Relaxed surfaces of Ni2Co3 (P4132)

Miller indices refer to the conventional cell with roughly a = 6.0 Å. A slab's termination, or an adsorbate's site, needn't be the most stable one. Unless it was free, the lattice is the bulk crystal's, which may come from another functional.

A (110) slab with H2O added as an adsorbate (48 Co, 2 H, 32 Ni and 1 O atoms, net moment 115.1 μB), relaxed in r2SCAN with the first 42 atoms held:
83
Lattice="6.0133 0 0 0 17.0083 0 0 0 22.5242" pbc="T T F"
Co 4.97 2.788 6.068
Co 2.547 3.591 6.068
Co 3.817 7.442 6.36
Co 3.7 15.945 6.36
Ni 5.578 0.43 6.704
Co 3.253 1.318 6.655
Co 4.264 5.06 6.655
Ni 1.939 5.948 6.704
Ni 5.66 8.957 6.722
Co 3.296 9.818 6.659
Co 4.221 13.568 6.659
Ni 1.857 14.43 6.722
Ni 1.074 2.079 7.215
Ni 0.429 4.299 7.215
Ni 1.148 10.625 7.26
Ni 0.356 12.762 7.26
Co 5.799 6.734 7.636
Co 1.817 8.186 7.608
Co 5.7 15.201 7.608
Co 1.718 16.653 7.636
Co 4.826 10.947 8.069
Co 2.69 12.439 8.069
Co 4.834 2.384 8.33
Co 2.683 3.994 8.33
Ni 3.345 6.396 8.473
Ni 4.216 8.566 8.474
Ni 3.301 14.821 8.474
Ni 4.172 16.991 8.473
Ni 2.619 1.645 8.937
Ni 4.898 4.733 8.937
Ni 2.652 10.193 8.934
Ni 4.864 13.194 8.934
Co 0.318 0.724 9.249
Co 1.186 5.654 9.249
Co 0.355 9.253 9.205
Co 1.149 14.134 9.205
Co 0.752 3.189 9.561
Co 0.752 11.693 9.571
Co 5.262 7.032 10.012
Co 2.255 7.905 10.012
Co 5.262 15.482 10.012
Co 2.255 16.354 10.012
Co 3.802 3.174 10.472
Co 3.76 11.691 10.453
Co 4.214 0.755 10.78
Co 3.339 5.676 10.777
Co 4.156 9.253 10.818
Co 3.362 14.13 10.818
Ni 1.89 1.652 11.089
Ni 5.629 4.734 11.087
Ni 1.859 10.191 11.092
Ni 5.66 13.193 11.09
Ni 1.164 6.402 11.545
Ni 0.345 16.992 11.541
Co 1.846 4.015 11.626
Ni 0.293 8.567 11.551
Ni 1.21 14.822 11.552
Co 5.707 2.416 11.813
Co 5.7 10.946 11.956
Co 1.821 12.438 11.954
Co 4.73 6.731 12.399
Co 2.698 8.181 12.42
Co 4.829 15.189 12.417
Co 2.8 16.646 12.38
Ni 3.434 2.061 12.812
Ni 4.091 4.277 12.81
Ni 3.363 10.62 12.767
Ni 4.157 12.756 12.766
Ni 4.945 0.411 13.302
Ni 2.572 5.927 13.306
Ni 4.868 8.957 13.305
Ni 2.655 14.424 13.301
Co 1.255 1.297 13.373
Co 0.237 5.06 13.363
Co 1.217 9.812 13.366
Co 0.289 13.562 13.365
Co 0.699 7.436 13.663
Co 0.827 15.955 13.662
Co 1.935 3.581 13.87
Co 5.591 2.788 14.106
H 3.845 2.147 15.76
O 4.643 2.653 15.983
H 4.323 3.541 16.195

A (110) slab with H2O added as an adsorbate (48 Co, 2 H, 32 Ni and 1 O atoms, net moment 115.2 μB), relaxed in r2SCAN with the first 42 atoms held:
83
Lattice="6.0133 0 0 0 17.0083 0 0 0 22.5242" pbc="T T F"
Co 4.97 2.788 6.068
Co 2.547 3.591 6.068
Co 3.817 7.442 6.36
Co 3.7 15.945 6.36
Ni 5.578 0.43 6.704
Co 3.253 1.318 6.655
Co 4.264 5.06 6.655
Ni 1.939 5.948 6.704
Ni 5.66 8.957 6.722
Co 3.296 9.818 6.659
Co 4.221 13.568 6.659
Ni 1.857 14.43 6.722
Ni 1.074 2.079 7.215
Ni 0.429 4.299 7.215
Ni 1.148 10.625 7.26
Ni 0.356 12.762 7.26
Co 5.799 6.734 7.636
Co 1.817 8.186 7.608
Co 5.7 15.201 7.608
Co 1.718 16.653 7.636
Co 4.826 10.947 8.069
Co 2.69 12.439 8.069
Co 4.834 2.384 8.33
Co 2.683 3.994 8.33
Ni 3.345 6.396 8.473
Ni 4.216 8.566 8.474
Ni 3.301 14.821 8.474
Ni 4.172 16.991 8.473
Ni 2.619 1.645 8.937
Ni 4.898 4.733 8.937
Ni 2.652 10.193 8.934
Ni 4.864 13.194 8.934
Co 0.318 0.724 9.249
Co 1.186 5.654 9.249
Co 0.355 9.253 9.205
Co 1.149 14.134 9.205
Co 0.752 3.189 9.561
Co 0.752 11.693 9.571
Co 5.262 7.032 10.012
Co 2.255 7.905 10.012
Co 5.262 15.482 10.012
Co 2.255 16.354 10.012
Co 3.758 3.192 10.464
Co 3.756 11.696 10.455
Co 4.189 0.721 10.777
Co 3.327 5.665 10.778
Co 4.16 9.265 10.81
Co 3.36 14.135 10.819
Ni 1.887 1.648 11.086
Ni 5.63 4.747 11.087
Ni 1.858 10.188 11.091
Ni 5.657 13.198 11.09
Ni 0.299 8.554 11.544
Ni 1.209 14.823 11.549
Ni 0.337 16.991 11.548
Ni 1.206 6.385 11.59
Co 5.687 2.387 11.679
Co 1.832 4.012 11.685
Co 5.702 10.948 11.94
Co 1.817 12.443 11.946
Co 4.724 6.751 12.37
Co 2.699 8.18 12.41
Co 4.82 15.203 12.419
Co 2.787 16.657 12.391
Ni 3.431 2.089 12.801
Ni 4.06 4.323 12.801
Ni 3.355 10.635 12.767
Ni 4.155 12.764 12.767
Ni 4.942 0.441 13.314
Ni 4.856 8.983 13.282
Ni 2.651 14.43 13.301
Co 1.248 1.308 13.372
Co 0.237 5.059 13.364
Co 1.214 9.81 13.359
Co 0.289 13.569 13.364
Ni 2.555 5.978 13.526
Co 0.633 7.447 13.667
Co 0.803 15.941 13.662
Co 5.529 2.802 13.936
Co 1.921 3.552 13.933
H 3.905 7.122 15.208
H 4.108 5.624 15.399
O 3.411 6.302 15.383

A (110) slab with NH3 added as an adsorbate (48 Co, 3 H, 1 N and 32 Ni atoms, net moment 115 μB), relaxed in r2SCAN with the first 42 atoms held:
84
Lattice="6.0133 0 0 0 17.0083 0 0 0 22.5242" pbc="T T F"
Co 4.97 2.788 6.068
Co 2.547 3.591 6.068
Co 3.817 7.442 6.36
Co 3.7 15.945 6.36
Ni 5.578 0.43 6.704
Co 3.253 1.318 6.655
Co 4.264 5.06 6.655
Ni 1.939 5.948 6.704
Ni 5.66 8.957 6.722
Co 3.296 9.818 6.659
Co 4.221 13.568 6.659
Ni 1.857 14.43 6.722
Ni 1.074 2.079 7.215
Ni 0.429 4.299 7.215
Ni 1.148 10.625 7.26
Ni 0.356 12.762 7.26
Co 5.799 6.734 7.636
Co 1.817 8.186 7.608
Co 5.7 15.201 7.608
Co 1.718 16.653 7.636
Co 4.826 10.947 8.069
Co 2.69 12.439 8.069
Co 4.834 2.384 8.33
Co 2.683 3.994 8.33
Ni 3.345 6.396 8.473
Ni 4.216 8.566 8.474
Ni 3.301 14.821 8.474
Ni 4.172 16.991 8.473
Ni 2.619 1.645 8.937
Ni 4.898 4.733 8.937
Ni 2.652 10.193 8.934
Ni 4.864 13.194 8.934
Co 0.318 0.724 9.249
Co 1.186 5.654 9.249
Co 0.355 9.253 9.205
Co 1.149 14.134 9.205
Co 0.752 3.189 9.561
Co 0.752 11.693 9.571
Co 5.262 7.032 10.012
Co 2.255 7.905 10.012
Co 5.262 15.482 10.012
Co 2.255 16.354 10.012
Co 3.798 3.173 10.473
Co 3.76 11.692 10.455
Co 4.21 0.753 10.782
Co 3.337 5.673 10.777
Co 4.156 9.253 10.818
Co 3.362 14.13 10.817
Ni 1.885 1.653 11.087
Ni 5.627 4.733 11.089
Ni 1.859 10.191 11.092
Ni 5.66 13.193 11.091
Ni 1.165 6.401 11.544
Ni 0.294 8.567 11.55
Ni 0.344 16.991 11.54
Co 1.843 4.011 11.639
Ni 1.21 14.822 11.551
Co 5.702 2.413 11.805
Co 5.7 10.946 11.957
Co 1.82 12.439 11.957
Co 4.731 6.728 12.399
Co 2.699 8.181 12.419
Co 4.826 15.191 12.418
Co 2.796 16.65 12.382
Ni 3.427 2.063 12.808
Ni 4.097 4.275 12.817
Ni 3.364 10.62 12.769
Ni 4.156 12.757 12.768
Ni 4.944 0.415 13.299
Ni 2.576 5.927 13.305
Ni 4.869 8.955 13.305
Ni 2.654 14.426 13.302
Co 1.249 1.304 13.377
Co 0.245 5.059 13.362
Co 1.218 9.81 13.365
Co 0.287 13.567 13.366
Co 0.7 7.434 13.661
Co 0.831 15.963 13.661
Co 1.944 3.581 13.89
Co 5.59 2.786 14.111
H 3.94 2.124 15.958
N 4.834 2.602 16.028
H 4.674 3.513 16.444
H 5.435 2.066 16.643

A (110) slab with NH3 added as an adsorbate (48 Co, 3 H, 1 N and 32 Ni atoms, net moment 115.2 μB), relaxed in r2SCAN with the first 42 atoms held:
84
Lattice="6.0133 0 0 0 17.0083 0 0 0 22.5242" pbc="T T F"
Co 4.97 2.788 6.068
Co 2.547 3.591 6.068
Co 3.817 7.442 6.36
Co 3.7 15.945 6.36
Ni 5.578 0.43 6.704
Co 3.253 1.318 6.655
Co 4.264 5.06 6.655
Ni 1.939 5.948 6.704
Ni 5.66 8.957 6.722
Co 3.296 9.818 6.659
Co 4.221 13.568 6.659
Ni 1.857 14.43 6.722
Ni 1.074 2.079 7.215
Ni 0.429 4.299 7.215
Ni 1.148 10.625 7.26
Ni 0.356 12.762 7.26
Co 5.799 6.734 7.636
Co 1.817 8.186 7.608
Co 5.7 15.201 7.608
Co 1.718 16.653 7.636
Co 4.826 10.947 8.069
Co 2.69 12.439 8.069
Co 4.834 2.384 8.33
Co 2.683 3.994 8.33
Ni 3.345 6.396 8.473
Ni 4.216 8.566 8.474
Ni 3.301 14.821 8.474
Ni 4.172 16.991 8.473
Ni 2.619 1.645 8.937
Ni 4.898 4.733 8.937
Ni 2.652 10.193 8.934
Ni 4.864 13.194 8.934
Co 0.318 0.724 9.249
Co 1.186 5.654 9.249
Co 0.355 9.253 9.205
Co 1.149 14.134 9.205
Co 0.752 3.189 9.561
Co 0.752 11.693 9.571
Co 5.262 7.032 10.012
Co 2.255 7.905 10.012
Co 5.262 15.482 10.012
Co 2.255 16.354 10.012
Co 3.762 3.194 10.466
Co 3.754 11.698 10.455
Co 4.191 0.719 10.777
Co 3.328 5.675 10.779
Co 4.159 9.266 10.809
Co 3.36 14.136 10.819
Ni 1.889 1.647 11.086
Ni 5.629 4.751 11.09
Ni 1.86 10.188 11.091
Ni 5.656 13.199 11.09
Ni 0.3 8.553 11.54
Ni 1.209 14.823 11.548
Ni 0.338 16.991 11.549
Ni 1.211 6.382 11.597
Co 5.689 2.387 11.67
Co 1.832 4.017 11.663
Co 5.701 10.949 11.936
Co 1.816 12.443 11.946
Co 4.722 6.753 12.378
Co 2.701 8.178 12.41
Co 4.821 15.204 12.42
Co 2.788 16.657 12.392
Ni 3.436 2.091 12.796
Ni 4.052 4.332 12.8
Ni 3.353 10.638 12.771
Ni 4.156 12.765 12.768
Ni 4.943 0.443 13.316
Ni 4.859 8.992 13.276
Ni 2.651 14.43 13.3
Co 1.251 1.304 13.375
Co 0.233 5.069 13.373
Co 1.213 9.81 13.357
Co 0.289 13.57 13.364
Ni 2.555 5.983 13.577
Co 0.634 7.456 13.659
Co 0.803 15.938 13.661
Co 5.531 2.805 13.925
Co 1.915 3.553 13.907
N 3.295 6.299 15.418
H 4.096 5.686 15.547
H 3.637 7.255 15.46
H 2.639 6.149 16.178

A (110) slab (48 Co and 32 Ni atoms, net moment 115.2 μB), relaxed in r2SCAN with the first 42 atoms held:
80
Lattice="6.0133 0 0 0 17.0083 0 0 0 22.5242" pbc="T T F"
Co 4.97 2.788 6.068
Co 2.547 3.591 6.068
Co 3.817 7.442 6.36
Co 3.7 15.945 6.36
Ni 5.578 0.43 6.704
Co 3.253 1.318 6.655
Co 4.264 5.06 6.655
Ni 1.939 5.948 6.704
Ni 5.66 8.957 6.722
Co 3.296 9.818 6.659
Co 4.221 13.568 6.659
Ni 1.857 14.43 6.722
Ni 1.074 2.079 7.215
Ni 0.429 4.299 7.215
Ni 1.148 10.625 7.26
Ni 0.356 12.762 7.26
Co 5.799 6.734 7.636
Co 1.817 8.186 7.608
Co 5.7 15.201 7.608
Co 1.718 16.653 7.636
Co 4.826 10.947 8.069
Co 2.69 12.439 8.069
Co 4.834 2.384 8.33
Co 2.683 3.994 8.33
Ni 3.345 6.396 8.473
Ni 4.216 8.566 8.474
Ni 3.301 14.821 8.474
Ni 4.172 16.991 8.473
Ni 2.619 1.645 8.937
Ni 4.898 4.733 8.937
Ni 2.652 10.193 8.934
Ni 4.864 13.194 8.934
Co 0.318 0.724 9.249
Co 1.186 5.654 9.249
Co 0.355 9.253 9.205
Co 1.149 14.134 9.205
Co 0.752 3.189 9.561
Co 0.752 11.693 9.571
Co 5.262 7.032 10.012
Co 2.255 7.905 10.012
Co 5.262 15.482 10.012
Co 2.255 16.354 10.012
Co 3.769 3.186 10.464
Co 3.758 11.694 10.453
Co 4.194 0.728 10.779
Co 3.328 5.656 10.776
Co 4.155 9.253 10.819
Co 3.361 14.131 10.819
Ni 1.895 1.647 11.088
Ni 5.628 4.733 11.089
Ni 1.858 10.193 11.091
Ni 5.66 13.195 11.091
Ni 1.167 6.398 11.549
Ni 0.293 8.567 11.55
Ni 0.34 16.993 11.548
Ni 1.21 14.823 11.552
Co 5.694 2.386 11.71
Co 1.831 3.998 11.685
Co 5.697 10.947 11.954
Co 1.818 12.44 11.956
Co 4.726 6.734 12.389
Co 2.694 8.185 12.418
Co 4.823 15.2 12.415
Co 2.794 16.652 12.388
Ni 3.435 2.076 12.816
Ni 4.085 4.295 12.811
Ni 3.362 10.624 12.766
Ni 4.156 12.761 12.766
Ni 4.946 0.428 13.319
Ni 2.572 5.943 13.316
Ni 4.865 8.957 13.302
Ni 2.653 14.428 13.304
Co 1.253 1.321 13.365
Co 0.246 5.064 13.371
Co 1.213 9.818 13.365
Co 0.287 13.571 13.366
Co 0.696 7.444 13.662
Co 0.816 15.953 13.664
Co 1.96 3.591 13.946
Co 5.554 2.789 13.973
